Relaxed surfaces of Sn2Na2S3O12 (I213)

Miller indices refer to the conventional cell with roughly a = 10.1 Å. A slab's termination, or an adsorbate's site, needn't be the most stable one. Unless it was free, the lattice is the bulk crystal's, which may come from another functional.

A (301) slab (16 Na, 96 O, 24 S and 16 Sn atoms), relaxed in PBEsol with the first 72 atoms held:
152
Lattice="10.2622 0 0 5.1311 16.2259 0 0 0 29.189" pbc="T T F"
O 10.624 10.176 11.688
O 3.958 0.945 11.783
O 4.472 9.923 11.756
O 2.781 8.21 12.043
O 7.336 7.858 12.156
S 2.566 4.637 12.319
O 11.653 5.589 12.255
Na 13.741 15.649 12.323
S 5.131 0.347 12.436
O 8.871 5.998 12.391
Na 6.784 10.203 12.432
O 9.9 12.404 12.43
Sn 10.931 7.69 12.632
O 5.791 12.565 12.637
Sn 5.8 3.668 12.701
S 6.599 13.792 12.666
O 5.791 15.019 12.695
Na 1.653 1.155 12.9
O 3.74 5.361 12.941
S 10.262 11.011 12.897
O 9.9 15.18 12.902
S 7.697 6.721 13.013
Na 13.741 11.936 13.01
O 6.522 5.769 13.077
O 2.205 3.5 13.176
O 7.912 3.149 13.289
O 9.089 10.414 13.549
O 5.493 1.182 13.645
O 9.603 1.435 13.576
O 11.435 11.097 13.777
Sn 4.463 7.267 13.9
O 7.481 13.764 13.895
O 13.188 13.977 14.196
S 8.795 2.434 14.289
O 8.057 7.116 14.382
O 2.35 7.33 14.683
Sn 9.594 13.826 14.677
O 6.304 9.997 14.8
O 5.493 3.685 14.933
O 9.603 3.433 15.001
O 3.958 10.68 15.028
O 7.912 1.719 15.289
O 2.205 1.368 15.402
O 11.653 15.325 15.5
Na 8.61 9.158 15.568
S 12.828 14.373 15.564
O 8.871 15.733 15.636
Na 1.653 3.713 15.677
O 4.769 5.914 15.676
S 5.131 10.083 15.681
Sn 5.8 1.2 15.877
O 10.922 6.075 15.882
S 11.73 7.302 15.911
O 10.922 8.528 15.941
Sn 5.8 13.404 15.946
S 5.131 4.521 16.142
O 4.769 8.689 16.147
Na 11.915 10.89 16.145
O 14.002 15.096 16.187
S 2.566 0.23 16.259
Na 8.61 5.445 16.255
O 6.522 15.504 16.323
O 12.467 13.235 16.421
O 7.912 12.884 16.534
O 3.958 3.923 16.794
O 9.603 11.171 16.821
O 5.493 10.918 16.89
O 6.304 4.607 17.022
Sn 9.594 0.777 17.146
O 2.35 7.273 17.14
O 8.057 7.487 17.441
S 8.795 12.169 17.534
Sn 9.623 4.021 7.803
O 8.047 10.418 7.896
O 9.577 6.967 8.043
O 7.531 4.117 8.125
O 0.762 0.688 8.359
O 11.911 6.501 8.648
O 13.799 12.897 8.661
O 6.634 12.118 8.935
S 10.528 6.638 9.097
S 7.695 11.058 9.142
O 9.497 2.411 9.247
O 12.185 14.66 9.241
O 5.811 2.845 9.281
S 6.617 4.084 9.34
O 5.797 5.301 9.329
Na 7.252 0.772 9.548
Sn 10.998 10.245 9.501
S 10.425 1.201 9.584
O 10.079 5.204 9.604
Na 3.637 6.016 9.578
Sn 5.472 13.829 9.579
O 8.951 11.788 9.683
S 12.829 13.421 9.674
Na 6.761 7.863 9.91
Na 3.445 2.239 10.047
O 13.031 9.628 10.039
O 11.753 12.396 9.964
O 9.484 0.236 10.217
O 7.256 10.117 10.185
O 10.412 7.572 10.263
O 4.486 7.949 10.335
O 1.177 1.681 10.549
O 7.466 4.06 10.582
Sn 9.566 13.674 10.688
O 2.928 4.251 10.938
O 13.642 13.621 10.933
S 3.654 8.949 11.039
O 7.448 13.819 11.397
O 6.303 0.272 11.543
Sn 9.575 4.055 11.62
O 2.944 0.662 17.604
O 7.416 0.755 17.864
O 8.876 3.629 17.928
O 11.301 3.8 18.088
O 9.672 13.203 18.138
Sn 4.816 7.332 18.234
O 5.334 13.487 18.15
O 12.468 10.784 18.252
O 7.938 11.548 18.563
Na 3.296 2.995 18.822
S 10.051 3.54 18.832
Na 11.977 12.977 18.805
S 7.857 7.813 18.873
O 6.612 8.794 18.874
O 4.008 9.324 18.996
Na 9.097 15.245 19.042
O 14.93 15.669 19.038
O 5.386 1.128 19.133
S 6.682 0.446 19.166
O 10.154 2.006 19.213
Sn 5.882 10.805 19.211
Na 7.038 4.464 19.347
Sn 11.494 6.907 19.312
S 5.537 14.378 19.349
O 11.652 15.224 19.331
S 12.958 10.026 19.418
O 8.996 8.472 19.484
O 6.919 14.813 19.478
O 7.353 6.64 19.601
O 4.801 4.708 19.669
O 11.982 8.95 19.778
O 3.302 6.615 19.912
O 9.858 4.292 20.056
O 7.523 1.024 20.288
O 13.242 10.907 20.533
O 4.949 13.799 20.536
O 2.594 4.38 20.605
S 3.781 5.247 20.623
Sn 9.585 0.734 20.827
O 4.31 5.599 21.911

A (301) slab (16 Na, 96 O, 24 S and 16 Sn atoms), relaxed in PBEsol with the first 80 atoms held:
152
Lattice="10.2622 0 0 5.1311 16.2259 0 0 0 30.3217" pbc="T T F"
O 2.781 6.394 11.788
O 14.22 13.659 12.048
O 10.624 4.427 12.144
O 4.472 4.68 12.075
O 6.304 14.342 12.276
O 7.481 0.783 12.394
Sn 9.594 10.512 12.399
O 2.926 0.996 12.695
S 3.664 5.679 12.788
O 13.188 10.362 12.88
Sn 9.594 0.846 13.176
O 7.481 10.575 13.182
O 11.435 13.242 13.299
O 10.624 6.931 13.432
O 4.472 6.678 13.5
O 9.089 13.925 13.527
O 2.781 4.964 13.788
O 7.336 4.613 13.9
O 1.391 2.344 13.999
S 2.566 1.392 14.063
O 8.871 2.752 14.135
Na 13.741 12.403 14.067
Na 6.784 6.958 14.176
O 9.9 9.159 14.174
S 10.262 13.328 14.18
Sn 5.8 0.423 14.445
Sn 10.931 4.445 14.376
O 5.791 9.32 14.381
S 6.599 10.547 14.41
O 5.791 11.773 14.439
S 10.262 7.766 14.641
O 9.9 11.935 14.646
Na 6.784 14.135 14.644
O 3.74 2.115 14.685
O 6.522 2.524 14.821
S 7.697 3.476 14.757
Na 3.478 8.69 14.754
O 2.205 0.255 14.92
O 13.043 16.129 15.033
O 9.089 7.168 15.293
O 14.734 14.416 15.32
O 10.624 14.163 15.389
O 11.435 7.852 15.521
Sn 4.463 4.022 15.644
O 7.481 10.519 15.639
O 13.188 10.732 15.94
S 13.926 15.415 16.033
O 8.057 3.871 16.126
O 2.35 4.085 16.427
Sn 9.594 10.581 16.421
O 6.304 6.751 16.544
O 9.603 0.187 16.746
O 5.493 0.44 16.677
O 3.958 7.435 16.772
O 13.043 14.7 17.033
O 7.336 14.349 17.146
O 11.653 12.08 17.244
Na 8.61 5.913 17.312
S 12.828 11.128 17.308
Na 1.653 0.468 17.422
O 4.769 2.669 17.42
S 5.131 6.838 17.425
O 8.871 12.488 17.38
O 10.922 2.83 17.626
Sn 10.931 14.18 17.621
S 1.467 4.056 17.655
O 10.922 5.283 17.685
Sn 5.8 10.158 17.69
S 5.131 1.275 17.886
O 4.769 5.444 17.891
Na 11.915 7.645 17.889
O 14.002 11.851 17.931
Na 8.61 2.2 17.999
S 7.697 13.211 18.003
O 6.522 12.259 18.067
O 12.467 9.99 18.165
O 7.912 9.639 18.278
O 3.958 0.678 18.539
O 5.493 7.673 18.634
O 9.603 7.926 18.565
O 8.229 15.55 7.603
O 1.886 1.479 7.725
Sn 6.454 14.175 8.018
S 2.651 0.484 8.453
O 7.747 12.618 8.555
O 9.847 11.449 8.97
O 3.717 1.001 9.307
Sn 9.777 0.937 9.408
O 6.766 15.961 9.428
S 8.792 12.206 9.586
O 8.08 7.22 9.685
O 7.532 0.81 9.947
O 1.244 3.576 10.054
O 5.418 13.615 10.105
O 9.088 4.042 10.307
O 9.263 13.394 10.328
O 8.019 11.313 10.575
O 3.698 9.536 10.716
Na 3.622 2.777 10.776
O 6.585 8.765 10.849
O 12.363 11.392 10.836
S 10.336 3.608 10.917
Na 11.606 13.539 10.93
S 7.736 7.783 10.965
S 6.621 0.874 11.121
Sn 11.044 7.121 11.126
Sn 5.877 10.721 11.084
O 14.938 15.733 11.097
O 5.909 2.162 11.177
O 10.857 15.932 11.17
Na 8.499 15.311 11.327
O 10.112 2.111 11.365
Na 6.915 4.518 11.431
S 5.113 14.287 11.402
O 8.95 8.549 11.527
O 11.641 9.17 11.46
S 12.84 10.16 11.454
O 7.359 6.774 11.975
Sn 4.444 13.81 18.722
O 6.292 1.397 18.786
O 2.373 4.04 18.881
S 8.836 8.955 19.264
Sn 4.446 3.938 19.417
O 8.056 13.581 19.391
O 8.695 4.189 19.586
O 6.506 5.217 19.72
O 6.249 16.105 19.712
O 12.441 13.473 19.812
O 9.687 9.987 19.899
O 5.409 10.341 19.943
O 9.518 1.368 20.283
Na 11.94 10.813 20.338
Na 8.517 15.61 20.292
O 7.994 8.352 20.36
S 7.651 4.509 20.547
S 0.107 0.262 20.726
O 4.892 12.633 20.73
Sn 6.314 7.128 20.814
O 14.477 15.269 20.816
Na 7.266 1.05 20.854
Na 8.444 11.728 20.881
O 10.991 15.124 20.931
S 11.618 13.791 21.035
O 7.057 3.333 21.198
S 5.143 11.132 21.17
O 10.627 12.711 21.207
O 7.994 5.596 21.516
O 3.903 10.708 21.818
O 6.33 11.185 22.028
O 0.691 0.377 22.059
O 12.542 13.77 22.244
Sn 4.409 13.93 22.464
